Relaxed structures from a DFT study of these cases:
- tricarbonyl(trimethylenemethane)ruthenium adsorbed on a full inhibitor layer of benzotriazole (bound by benzotriazole → C6H4N3* + ½ H2; 5.0 per nm²) on bare TiN(100)
- the reaction Ru(tmm)(CO)3 → Ru(tmm)(CO)2* + CO* (Ru(tmm)(CO)3 = tricarbonyl(trimethylenemethane)ruthenium) at a full inhibitor layer of benzotriazole (bound by benzotriazole → C6H4N3* + ½ H2; 5.0 per nm²) on bare TiN(100)
- the reaction [C6H4N3]* + Ru(tmm)(CO)3 → [C6H4N3]Ru(tmm)(CO)2* + CO (Ru(tmm)(CO)3 = tricarbonyl(trimethylenemethane)ruthenium) at a full inhibitor layer of benzotriazole (bound by benzotriazole → C6H4N3* + ½ H2; 5.0 per nm²) on bare TiN(100)
- tricarbonyl(trimethylenemethane)ruthenium adsorbed on a full inhibitor layer of benzotriazole (bound by benzotriazole → C6H4N3* + ½ H2; 5.0 per nm²), less one molecule per cell, on bare TiN(100)
- the reaction Ru(tmm)(CO)3 → Ru(tmm)(CO)2* + CO* (Ru(tmm)(CO)3 = tricarbonyl(trimethylenemethane)ruthenium) at a full inhibitor layer of benzotriazole (bound by benzotriazole → C6H4N3* + ½ H2; 5.0 per nm²), less one molecule per cell, on bare TiN(100)
- the reaction [C6H4N3]* + Ru(tmm)(CO)3 → [C6H4N3]Ru(tmm)(CO)2* + CO (Ru(tmm)(CO)3 = tricarbonyl(trimethylenemethane)ruthenium) at a full inhibitor layer of benzotriazole (bound by benzotriazole → C6H4N3* + ½ H2; 5.0 per nm²), less one molecule per cell, on bare TiN(100)

They can include metastable forms and reference structures, such as a clean host or a free molecule. Learned potentials proposed many of the starting structures, and made any amorphous part.

A slab (C61H42N107O3RuTi80), relaxed in r2SCAN+rVV10 with the first 80 atoms held:
294
Lattice="13.3585 0 0 0 13.3585 0 0 0 32.5" pbc="T T F"
N 0 0 6
N 6.679 0 6
Ti 4.676 0.668 6
Ti 11.355 0.668 6
N 2.672 1.336 6
N 9.351 1.336 6
Ti 0.668 2.004 6
Ti 7.347 2.004 6
N 5.343 2.672 6
N 12.023 2.672 6
Ti 3.34 3.34 6
Ti 10.019 3.34 6
N 1.336 4.008 6
N 8.015 4.008 6
Ti 6.011 4.676 6
Ti 12.691 4.676 6
N 4.008 5.343 6
N 10.687 5.343 6
Ti 2.004 6.011 6
Ti 8.683 6.011 6
N 0 6.679 6
N 6.679 6.679 6
Ti 4.676 7.347 6
Ti 11.355 7.347 6
N 2.672 8.015 6
N 9.351 8.015 6
Ti 0.668 8.683 6
Ti 7.347 8.683 6
N 5.343 9.351 6
N 12.023 9.351 6
Ti 3.34 10.019 6
Ti 10.019 10.019 6
N 1.336 10.687 6
N 8.015 10.687 6
Ti 6.011 11.355 6
Ti 12.691 11.355 6
N 4.008 12.023 6
N 10.687 12.023 6
Ti 2.004 12.691 6
Ti 8.683 12.691 6
Ti 0 0 8.112
Ti 6.679 0 8.112
N 4.676 0.668 8.112
N 11.355 0.668 8.112
Ti 2.672 1.336 8.112
Ti 9.351 1.336 8.112
N 0.668 2.004 8.112
N 7.347 2.004 8.112
Ti 5.343 2.672 8.112
Ti 12.023 2.672 8.112
N 3.34 3.34 8.112
N 10.019 3.34 8.112
Ti 1.336 4.008 8.112
Ti 8.015 4.008 8.112
N 6.011 4.676 8.112
N 12.691 4.676 8.112
Ti 4.008 5.343 8.112
Ti 10.687 5.343 8.112
N 2.004 6.011 8.112
N 8.683 6.011 8.112
Ti 0 6.679 8.112
Ti 6.679 6.679 8.112
N 4.676 7.347 8.112
N 11.355 7.347 8.112
Ti 2.672 8.015 8.112
Ti 9.351 8.015 8.112
N 0.668 8.683 8.112
N 7.347 8.683 8.112
Ti 5.343 9.351 8.112
Ti 12.023 9.351 8.112
N 3.34 10.019 8.112
N 10.019 10.019 8.112
Ti 1.336 10.687 8.112
Ti 8.015 10.687 8.112
N 6.011 11.355 8.112
N 12.691 11.355 8.112
Ti 4.008 12.023 8.112
Ti 10.687 12.023 8.112
N 2.004 12.691 8.112
N 8.683 12.691 8.112
N 6.688 0.009 10.247
Ti 4.696 0.665 10.224
Ti 11.336 0.663 10.235
N 2.68 1.33 10.243
Ti 0.668 2.01 10.203
Ti 7.356 2.023 10.229
N 5.342 2.678 10.247
N 12.016 2.661 10.242
Ti 10.012 3.341 10.245
Ti 3.347 3.362 10.241
Ti 6.01 4.695 10.242
Ti 12.696 4.662 10.226
Ti 8.663 6.006 10.244
Ti 11.357 7.335 10.229
Ti 4.668 7.358 10.24
N 9.343 8.007 10.237
Ti 0.652 8.679 10.246
Ti 7.338 8.681 10.236
Ti 3.338 10.027 10.231
Ti 10.026 10.015 10.222
N 8.018 10.684 10.243
Ti 12.679 11.327 10.248
Ti 6.015 11.362 10.221
Ti 2.013 12.657 10.241
Ti 8.691 12.697 10.223
N 13.356 13.344 10.246
N 9.353 1.343 10.261
N 1.344 4.002 10.266
N 8.013 4.018 10.276
N 10.677 5.335 10.256
N 4.002 5.354 10.266
Ti 1.996 6.002 10.25
N 0.002 6.667 10.264
N 6.67 6.693 10.279
N 2.659 8.015 10.257
N 12.019 9.34 10.27
N 5.343 9.361 10.261
N 1.327 10.677 10.264
N 4.014 12.029 10.253
N 10.691 12.019 10.26
Ti 2.683 1.323 12.235
N 0.705 1.93 12.204
N 7.349 2.019 12.204
N 12.708 4.629 12.209
N 6.001 4.706 12.226
N 11.363 7.318 12.214
N 3.342 10.042 12.207
N 10.03 10.003 12.2
N 8.699 12.694 12.204
Ti 0 13.333 12.239
Ti 12.028 2.654 12.33
N 4.636 7.417 12.273
Ti 9.327 7.996 12.328
N 0.606 8.647 12.294
N 6.074 11.392 12.256
Ti 6.715 0.003 12.368
N 4.691 0.672 12.384
N 11.354 0.659 12.384
Ti 9.35 1.372 12.413
Ti 5.333 2.655 12.355
N 3.341 3.331 12.401
N 10.015 3.34 12.41
Ti 1.351 3.982 12.394
Ti 7.972 4.044 12.438
Ti 10.68 5.33 12.363
Ti 4.013 5.353 12.393
N 1.993 6.002 12.424
N 8.664 6.012 12.409
Ti 13.351 6.639 12.411
Ti 6.649 6.74 12.444
Ti 2.649 8.01 12.36
N 7.335 8.703 12.407
Ti 11.988 9.322 12.424
Ti 5.326 9.403 12.39
Ti 1.33 10.687 12.394
Ti 8.029 10.677 12.353
N 12.678 11.338 12.419
Ti 10.676 12.034 12.404
Ti 4.011 12.061 12.389
N 2.004 12.689 12.412
N 12.871 2.724 14.287
N 5.997 2.983 14.325
N 11.472 5.562 14.337
N 10.001 8.223 14.275
N 2.33 8.778 14.337
N 8.773 10.975 14.332
N 7.493 0.338 14.352
N 8.621 1.105 14.405
N 0.709 3.335 14.434
N 4.721 5.796 14.376
N 1.74 10.003 14.392
N 4.989 10.254 14.385
N 4.421 11.502 14.392
N 9.942 11.671 14.416
N 7.121 3.73 14.473
N 12.703 6.126 14.454
N 5.835 6.566 14.505
N 11.186 8.824 14.528
N 12.571 1.901 15.253
N 9.454 7.629 15.289
N 5.44 2.621 15.445
N 11.064 4.96 15.414
N 4.131 5.537 15.502
N 2.741 8.347 15.489
N 5.411 9.882 15.547
N 8.368 10.491 15.466
N 7.106 13.265 15.512
C 1.192 2.884 15.627
C 8.929 1.201 15.725
C 13.1 5.852 15.729
C 1.796 10.372 15.694
C 10.283 11.635 15.728
C 4.514 11.937 15.673
H 3.667 0.588 15.767
C 7.258 3.89 15.818
C 5.923 6.839 15.841
H 0.965 12.377 15.848
H 10.543 2.627 15.913
C 11.395 8.594 15.86
H 3.1 3.854 15.958
H 1.761 6.611 15.992
H 12.083 12.817 15.958
H 8.948 5.203 16.138
H 7.536 8.247 16.142
C 0.218 2.004 16.156
C 2.35 3.181 16.348
C 12.045 5.129 16.334
C 10.288 7.847 16.332
C 4.123 13.122 16.302
C 7.982 0.413 16.418
C 9.892 1.935 16.419
C 6.207 3.158 16.425
C 0.912 6.118 16.443
C 2.4 9.298 16.393
H 13.256 9.529 16.429
C 5.142 10.9 16.402
C 9.283 10.88 16.386
C 1.37 11.517 16.37
C 11.349 12.186 16.443
C 4.853 6.158 16.463
C 8.161 4.622 16.595
C 6.772 7.648 16.606
C 12.414 8.942 16.746
C 0.328 1.463 17.441
C 2.443 2.642 17.61
C 12.102 4.705 17.665
C 10.162 7.452 17.666
C 1.517 11.514 17.74
C 4.373 13.212 17.654
C 8.038 0.254 17.806
H 12.893 0.851 17.849
C 9.942 1.755 17.783
C 6.087 3.071 17.817
C 0.951 5.698 17.755
C 4.649 6.187 17.848
C 2.529 9.303 17.783
C 9.334 10.628 17.759
C 5.391 11.01 17.772
C 11.388 11.92 17.794
C 8.008 4.542 17.961
H 9.284 6.912 17.991
C 6.555 7.677 17.965
H 11.261 4.192 18.11
C 12.301 8.518 18.053
H 4.065 0.746 18.182
C 1.446 1.811 18.162
H 3.304 2.9 18.212
H 8.561 10.046 18.243
H 5.323 2.455 18.27
H 3.859 5.605 18.302
H 1.84 5.896 18.34
H 2.994 8.471 18.296
H 5.85 10.196 18.316
H 1.231 12.394 18.3
H 7.319 12.99 18.317
H 10.691 2.285 18.358
C 13.245 5.005 18.367
C 2.068 10.42 18.441
C 10.404 11.147 18.446
C 4.99 12.175 18.384
H 12.207 12.304 18.389
C 9.043 0.915 18.469
C 11.189 7.787 18.515
C 6.999 3.767 18.569
H 8.697 5.078 18.603
C 5.518 6.95 18.59
H 7.207 8.283 18.586
H 13.095 8.767 18.746
H 1.563 1.448 19.175
H 13.341 4.702 19.404
H 5.145 12.302 19.45
H 9.134 0.811 19.543
H 2.157 10.488 19.518
H 10.501 10.969 19.51
H 11.149 7.489 19.557
H 6.951 3.726 19.651
H 5.413 6.994 19.668
O 3.162 4.211 20.518
O 6.668 1.022 20.742
O 2.273 12.903 20.856
C 3.487 3.249 21.046
C 5.654 1.303 21.189
C 2.937 0.383 21.264
Ru 4.017 1.729 22.085
C 4.935 2.922 23.744
C 2.65 2.147 23.811
H 2.277 3.163 23.838
H 4.614 3.956 23.77
C 4.466 0.564 23.942
H 5.996 2.749 23.87
H 1.921 1.367 23.99
H 5.517 0.339 24.073
H 3.778 13.107 24.124
C 4.017 1.905 24.156

A slab (C61H42N107O3RuTi80), relaxed in r2SCAN+rVV10 with the first 80 atoms held:
294
Lattice="13.3585 0 0 0 13.3585 0 0 0 32.5" pbc="T T F"
N 0 0 6
N 6.679 0 6
Ti 4.676 0.668 6
Ti 11.355 0.668 6
N 2.672 1.336 6
N 9.351 1.336 6
Ti 0.668 2.004 6
Ti 7.347 2.004 6
N 5.343 2.672 6
N 12.023 2.672 6
Ti 3.34 3.34 6
Ti 10.019 3.34 6
N 1.336 4.008 6
N 8.015 4.008 6
Ti 6.011 4.676 6
Ti 12.691 4.676 6
N 4.008 5.343 6
N 10.687 5.343 6
Ti 2.004 6.011 6
Ti 8.683 6.011 6
N 0 6.679 6
N 6.679 6.679 6
Ti 4.676 7.347 6
Ti 11.355 7.347 6
N 2.672 8.015 6
N 9.351 8.015 6
Ti 0.668 8.683 6
Ti 7.347 8.683 6
N 5.343 9.351 6
N 12.023 9.351 6
Ti 3.34 10.019 6
Ti 10.019 10.019 6
N 1.336 10.687 6
N 8.015 10.687 6
Ti 6.011 11.355 6
Ti 12.691 11.355 6
N 4.008 12.023 6
N 10.687 12.023 6
Ti 2.004 12.691 6
Ti 8.683 12.691 6
Ti 0 0 8.112
Ti 6.679 0 8.112
N 4.676 0.668 8.112
N 11.355 0.668 8.112
Ti 2.672 1.336 8.112
Ti 9.351 1.336 8.112
N 0.668 2.004 8.112
N 7.347 2.004 8.112
Ti 5.343 2.672 8.112
Ti 12.023 2.672 8.112
N 3.34 3.34 8.112
N 10.019 3.34 8.112
Ti 1.336 4.008 8.112
Ti 8.015 4.008 8.112
N 6.011 4.676 8.112
N 12.691 4.676 8.112
Ti 4.008 5.343 8.112
Ti 10.687 5.343 8.112
N 2.004 6.011 8.112
N 8.683 6.011 8.112
Ti 0 6.679 8.112
Ti 6.679 6.679 8.112
N 4.676 7.347 8.112
N 11.355 7.347 8.112
Ti 2.672 8.015 8.112
Ti 9.351 8.015 8.112
N 0.668 8.683 8.112
N 7.347 8.683 8.112
Ti 5.343 9.351 8.112
Ti 12.023 9.351 8.112
N 3.34 10.019 8.112
N 10.019 10.019 8.112
Ti 1.336 10.687 8.112
Ti 8.015 10.687 8.112
N 6.011 11.355 8.112
N 12.691 11.355 8.112
Ti 4.008 12.023 8.112
Ti 10.687 12.023 8.112
N 2.004 12.691 8.112
N 8.683 12.691 8.112
N 6.688 0.01 10.246
Ti 4.696 0.666 10.223
Ti 11.337 0.664 10.236
N 2.68 1.331 10.243
Ti 0.667 2.011 10.204
Ti 7.357 2.023 10.229
N 5.343 2.678 10.246
N 12.016 2.662 10.245
Ti 10.014 3.34 10.247
Ti 3.346 3.363 10.241
Ti 6.009 4.695 10.241
Ti 12.697 4.662 10.228
Ti 8.663 6.006 10.244
Ti 11.357 7.335 10.23
Ti 4.667 7.358 10.24
N 9.343 8.007 10.237
Ti 0.652 8.679 10.246
Ti 7.337 8.68 10.236
Ti 3.338 10.025 10.229
Ti 10.026 10.016 10.222
N 8.018 10.684 10.242
Ti 12.679 11.328 10.247
Ti 6.016 11.362 10.22
N 4.014 12.028 10.248
Ti 2.012 12.658 10.24
Ti 8.692 12.698 10.223
N 13.356 13.345 10.246
N 9.354 1.343 10.262
N 1.344 4.003 10.268
N 8.014 4.018 10.275
N 10.678 5.335 10.255
N 4.002 5.354 10.266
Ti 1.996 6.003 10.252
N 0.002 6.667 10.265
N 6.67 6.693 10.278
N 2.659 8.014 10.258
N 12.019 9.34 10.269
N 5.343 9.361 10.26
N 1.326 10.678 10.262
N 10.692 12.02 10.26
Ti 2.683 1.324 12.235
N 0.705 1.933 12.21
N 7.35 2.019 12.205
N 12.71 4.629 12.214
N 6.001 4.707 12.225
N 11.363 7.319 12.214
N 3.341 10.04 12.204
N 10.03 10.004 12.2
N 8.699 12.696 12.205
Ti 0.001 13.333 12.239
Ti 12.034 2.653 12.337
N 4.636 7.417 12.275
Ti 9.327 7.995 12.328
N 0.606 8.648 12.295
N 6.074 11.392 12.253
Ti 6.716 0.004 12.366
N 4.691 0.672 12.382
N 11.356 0.66 12.387
Ti 9.35 1.373 12.417
Ti 5.333 2.656 12.352
N 3.342 3.331 12.402
N 10.016 3.34 12.412
Ti 1.352 3.981 12.4
Ti 7.974 4.044 12.436
Ti 10.68 5.328 12.362
Ti 4.013 5.353 12.393
N 1.994 6.003 12.427
N 8.665 6.012 12.409
Ti 13.35 6.641 12.413
Ti 6.648 6.738 12.445
Ti 2.648 8.014 12.362
N 7.334 8.703 12.408
Ti 11.988 9.323 12.426
Ti 5.326 9.4 12.388
Ti 1.328 10.687 12.391
Ti 8.028 10.678 12.352
N 12.678 11.339 12.419
Ti 10.676 12.034 12.405
Ti 4.009 12.06 12.377
N 2.004 12.69 12.409
N 12.878 2.724 14.302
N 5.998 2.992 14.319
N 11.469 5.56 14.334
N 10.001 8.225 14.274
N 2.325 8.787 14.343
N 8.772 10.977 14.329
N 7.489 0.34 14.354
N 8.616 1.107 14.419
N 4.716 5.795 14.38
N 1.734 10.012 14.389
N 4.982 10.254 14.382
N 4.411 11.499 14.366
N 9.941 11.673 14.415
N 0.715 3.336 14.461
N 7.127 3.73 14.466
N 12.695 6.131 14.458
N 5.831 6.562 14.507
N 11.184 8.832 14.527
N 12.557 1.916 15.274
N 9.452 7.638 15.291
N 5.424 2.658 15.438
N 11.055 4.961 15.411
N 4.114 5.556 15.505
N 2.73 8.363 15.499
N 8.359 10.502 15.463
N 7.086 13.271 15.509
N 5.393 9.903 15.555
C 4.489 11.957 15.637
H 3.649 0.613 15.668
C 8.904 1.208 15.744
C 1.173 2.905 15.674
C 13.081 5.869 15.738
C 1.784 10.389 15.689
C 10.274 11.647 15.73
C 7.253 3.912 15.808
C 5.911 6.855 15.839
H 0.954 12.395 15.828
C 11.386 8.615 15.862
H 10.521 2.63 15.956
H 3.061 3.898 16.049
H 1.731 6.652 16.018
H 12.073 12.829 15.965
H 8.956 5.21 16.127
H 7.53 8.258 16.13
C 0.19 2.028 16.192
C 4.095 13.158 16.229
C 12.026 5.143 16.339
C 10.28 7.868 16.335
C 7.948 0.423 16.425
C 2.308 3.221 16.427
C 6.187 3.205 16.415
C 2.384 9.319 16.396
H 13.238 9.567 16.433
C 5.112 10.935 16.39
C 9.269 10.896 16.387
C 1.356 11.539 16.356
C 11.334 12.203 16.448
C 9.857 1.943 16.454
C 0.881 6.155 16.464
C 4.831 6.189 16.463
C 8.157 4.644 16.584
C 6.758 7.672 16.598
C 12.397 8.978 16.751
C 0.276 1.492 17.482
C 4.335 13.28 17.579
C 2.371 2.696 17.699
C 12.071 4.733 17.674
C 10.146 7.489 17.673
C 1.497 11.543 17.727
C 7.99 0.255 17.813
C 9.885 1.768 17.82
C 6.044 3.149 17.805
C 0.904 5.755 17.782
C 4.615 6.246 17.845
C 2.508 9.333 17.788
C 9.307 10.66 17.763
C 5.345 11.075 17.76
C 11.361 11.948 17.803
H 12.837 0.875 17.872
C 7.989 4.587 17.949
H 9.266 6.954 18
C 6.529 7.727 17.954
H 4.03 0.829 18.079
H 11.23 4.214 18.115
C 12.277 8.57 18.062
C 1.375 1.849 18.228
H 8.526 10.091 18.25
H 5.252 2.57 18.254
H 3.207 2.974 18.33
H 3.814 5.679 18.3
H 2.973 8.506 18.308
H 5.802 10.277 18.33
C 4.939 12.256 18.337
H 1.208 12.429 18.278
H 7.279 12.968 18.308
H 10.624 2.301 18.405
C 13.198 5.058 18.389
H 1.78 5.979 18.378
C 2.045 10.454 18.438
H 12.177 12.335 18.4
C 8.982 0.92 18.491
C 11.165 7.84 18.526
C 10.37 11.185 18.454
C 6.959 3.841 18.558
H 8.679 5.123 18.591
C 5.482 7.018 18.581
H 7.177 8.342 18.57
H 13.063 8.833 18.759
H 1.477 1.486 19.245
H 13.279 4.772 19.431
H 5.084 12.415 19.398
H 2.133 10.528 19.515
H 10.452 11.021 19.522
H 9.076 0.794 19.565
H 6.888 3.828 19.64
H 11.117 7.558 19.572
H 5.366 7.085 19.657
H 6.384 1.316 20.041
H 4.615 1.468 20.525
O 7.672 11.24 20.7
C 5.647 1.342 20.836
C 7.016 11.927 21.339
H 8.139 1.444 21.772
O 3.257 11.699 21.858
C 6.032 1.807 22.132
C 4.267 12.197 22.066
Ru 5.921 13.102 22.382
C 7.362 1.459 22.526
H 3.997 1.795 22.885
C 5.038 1.656 23.149
H 7.68 1.678 23.538
C 6.303 12.308 24.082
H 5.302 1.88 24.175
O 6.534 11.867 25.112

A slab (C55H38N104O3RuTi80), relaxed in r2SCAN+rVV10 with the first 80 atoms held:
281
Lattice="13.3585 0 0 0 13.3585 0 0 0 32.5" pbc="T T F"
N 0 0 6
N 6.679 0 6
Ti 4.676 0.668 6
Ti 11.355 0.668 6
N 2.672 1.336 6
N 9.351 1.336 6
Ti 0.668 2.004 6
Ti 7.347 2.004 6
N 5.343 2.672 6
N 12.023 2.672 6
Ti 3.34 3.34 6
Ti 10.019 3.34 6
N 1.336 4.008 6
N 8.015 4.008 6
Ti 6.011 4.676 6
Ti 12.691 4.676 6
N 4.008 5.343 6
N 10.687 5.343 6
Ti 2.004 6.011 6
Ti 8.683 6.011 6
N 0 6.679 6
N 6.679 6.679 6
Ti 4.676 7.347 6
Ti 11.355 7.347 6
N 2.672 8.015 6
N 9.351 8.015 6
Ti 0.668 8.683 6
Ti 7.347 8.683 6
N 5.343 9.351 6
N 12.023 9.351 6
Ti 3.34 10.019 6
Ti 10.019 10.019 6
N 1.336 10.687 6
N 8.015 10.687 6
Ti 6.011 11.355 6
Ti 12.691 11.355 6
N 4.008 12.023 6
N 10.687 12.023 6
Ti 2.004 12.691 6
Ti 8.683 12.691 6
Ti 0 0 8.112
Ti 6.679 0 8.112
N 4.676 0.668 8.112
N 11.355 0.668 8.112
Ti 2.672 1.336 8.112
Ti 9.351 1.336 8.112
N 0.668 2.004 8.112
N 7.347 2.004 8.112
Ti 5.343 2.672 8.112
Ti 12.023 2.672 8.112
N 3.34 3.34 8.112
N 10.019 3.34 8.112
Ti 1.336 4.008 8.112
Ti 8.015 4.008 8.112
N 6.011 4.676 8.112
N 12.691 4.676 8.112
Ti 4.008 5.343 8.112
Ti 10.687 5.343 8.112
N 2.004 6.011 8.112
N 8.683 6.011 8.112
Ti 0 6.679 8.112
Ti 6.679 6.679 8.112
N 4.676 7.347 8.112
N 11.355 7.347 8.112
Ti 2.672 8.015 8.112
Ti 9.351 8.015 8.112
N 0.668 8.683 8.112
N 7.347 8.683 8.112
Ti 5.343 9.351 8.112
Ti 12.023 9.351 8.112
N 3.34 10.019 8.112
N 10.019 10.019 8.112
Ti 1.336 10.687 8.112
Ti 8.015 10.687 8.112
N 6.011 11.355 8.112
N 12.691 11.355 8.112
Ti 4.008 12.023 8.112
Ti 10.687 12.023 8.112
N 2.004 12.691 8.112
N 8.683 12.691 8.112
N 6.683 0.005 10.234
Ti 4.69 0.66 10.22
Ti 11.328 0.673 10.241
N 2.677 1.338 10.244
Ti 0.66 2.022 10.211
Ti 7.358 2.022 10.231
Ti 3.347 3.357 10.246
Ti 6.012 4.689 10.243
Ti 12.69 4.668 10.235
Ti 1.996 5.979 10.244
Ti 4.693 7.348 10.232
Ti 11.349 7.335 10.227
N 2.667 8.008 10.242
Ti 0.644 8.668 10.216
N 12.02 9.344 10.22
Ti 3.363 10.031 10.21
Ti 10.02 10.011 10.223
N 1.332 10.683 10.233
Ti 12.662 11.349 10.214
Ti 6.011 11.354 10.225
N 4.012 12.026 10.248
Ti 2.022 12.684 10.226
Ti 8.69 12.694 10.226
N 13.354 13.356 10.24
N 9.349 1.342 10.277
N 5.342 2.675 10.251
N 12.012 2.665 10.252
Ti 10.012 3.338 10.258
N 1.341 4.001 10.27
N 8.017 4.018 10.278
N 10.678 5.336 10.268
N 4.005 5.35 10.271
Ti 8.675 6.011 10.265
N 0.002 6.669 10.253
N 6.685 6.69 10.27
N 9.346 8.01 10.286
Ti 7.345 8.685 10.261
N 5.35 9.356 10.262
N 8.015 10.683 10.256
N 10.684 12.024 10.252
Ti 2.682 1.327 12.238
N 0.697 1.939 12.228
N 7.345 2.015 12.213
N 12.708 4.641 12.216
N 5.997 4.701 12.223
N 11.36 7.338 12.218
Ti 2.647 8.007 12.223
N 10.027 10.007 12.21
Ti 1.336 10.685 12.219
N 8.69 12.696 12.206
Ti 0.001 13.34 12.227
N 4.638 7.413 12.259
Ti 12.053 9.366 12.319
N 3.288 10.003 12.25
N 6.047 11.372 12.284
Ti 6.671 13.349 12.335
N 4.678 0.665 12.378
N 11.351 0.657 12.398
Ti 5.335 2.658 12.364
Ti 12.017 2.656 12.354
N 3.34 3.333 12.407
N 10.011 3.333 12.431
Ti 1.342 3.989 12.408
Ti 7.99 4.017 12.44
Ti 10.681 5.334 12.386
Ti 4.014 5.351 12.401
N 2.001 6.007 12.414
N 8.684 6.019 12.443
Ti 6.687 6.721 12.404
Ti 13.355 6.668 12.381
Ti 9.402 8.03 12.409
N 0.67 8.68 12.367
N 7.349 8.702 12.432
Ti 5.312 9.391 12.388
Ti 8.019 10.681 12.378
N 12.691 11.356 12.366
Ti 3.996 12.044 12.376
Ti 10.681 12.024 12.389
N 1.996 12.686 12.388
Ti 9.322 1.332 12.452
N 7.294 0.29 14.299
N 12.82 2.82 14.327
N 6.003 3.011 14.346
N 11.62 9.107 14.31
N 7.168 3.704 14.447
N 11.501 5.623 14.365
N 4.747 5.867 14.422
N 12.702 6.261 14.383
N 5.95 6.497 14.391
N 4.808 10.148 14.42
N 8.769 11.054 14.367
N 4.25 11.391 14.375
N 9.998 11.642 14.385
N 8.476 0.937 14.486
N 0.672 3.412 14.459
N 10.447 8.475 14.565
H 0.814 10.233 15.056
N 12.449 2.127 15.366
N 6.659 13.349 15.392
N 5.394 2.822 15.482
N 11.178 5.103 15.511
C 12.281 9.231 15.48
N 8.306 10.777 15.549
H 3.217 0.417 15.647
N 4.186 5.912 15.603
C 13.166 6.133 15.649
C 6.16 6.978 15.637
H 8.062 8.029 15.591
N 4.902 9.679 15.626
C 1.097 3.077 15.711
H 1.771 7.071 15.719
C 3.997 11.738 15.657
C 10.34 11.73 15.692
C 8.582 1.066 15.838
C 7.288 4.002 15.768
N 10.319 8.191 15.832
C 0.168 9.78 15.803
H 12.318 12.63 15.783
H 3.017 4.047 16.038
H 9.074 5.214 15.992
H 10.412 2.154 16.245
C 7.206 7.725 16.174
C 3.488 12.905 16.235
C 0.079 2.275 16.285
C 0.991 6.55 16.26
C 11.488 12.205 16.334
C 7.432 0.455 16.4
C 2.237 3.418 16.446
C 6.172 3.423 16.419
C 12.186 5.409 16.367
C 5.044 6.591 16.411
C 9.261 11.184 16.427
C 8.228 4.751 16.479
C 11.444 8.654 16.457
C 4.419 10.646 16.452
C 9.539 1.669 16.66
C 0.539 9.744 17.13
H 1.493 10.167 17.429
C 7.113 8.048 17.506
C 0.145 1.821 17.606
C 1.136 6.235 17.592
C 3.418 12.931 17.611
C 2.282 2.968 17.749
C 12.346 5.102 17.722
C 11.516 12.1 17.707
C 7.22 0.397 17.781
C 6.01 3.521 17.805
C 8.034 4.864 17.837
C 4.968 6.92 17.77
C 11.832 8.625 17.799
C 4.351 10.693 17.849
C 9.288 11.13 17.826
H 12.695 1.24 18.032
C 9.312 1.61 18.018
H 7.92 8.61 17.96
H 3.042 0.461 18.098
H 2.048 6.529 18.096
C 13.058 9.175 18.111
H 12.405 12.412 18.241
H 6.335 13.276 18.181
C 1.255 2.191 18.329
H 5.188 3.022 18.301
H 11.591 4.54 18.258
C 0.152 5.531 18.319
C 6.015 7.645 18.297
H 3.129 3.247 18.364
H 8.733 5.458 18.416
H 4.141 6.589 18.386
H 4.708 9.859 18.44
H 8.437 10.76 18.382
C 10.429 11.583 18.445
C 3.845 11.846 18.408
C 6.95 4.248 18.498
C 8.177 0.98 18.577
H 11.194 8.188 18.557
H 10.029 2.073 18.688
H 0.039 9.167 19.138
H 1.348 1.882 19.364
H 0.334 5.303 19.363
H 6.004 7.902 19.352
H 2.705 8.884 19.445
H 10.503 11.549 19.526
H 3.782 11.944 19.485
H 6.859 4.357 19.572
H 8.062 0.971 19.655
O 0.979 12.247 20.089
H 1.712 7.537 20.207
C 2.348 8.403 20.349
C 1.205 11.341 20.751
H 4.198 10.254 20.866
C 3.119 8.503 21.548
C 3.794 9.749 21.734
O 12.047 8.77 21.833
C 13.11 9.191 21.87
Ru 1.551 9.834 21.882
H 1.864 7.096 22.622
C 2.487 7.977 22.718
H 4.301 9.933 22.673
C 1.45 10.801 23.529
H 2.964 8.121 23.679
O 1.422 11.362 24.526
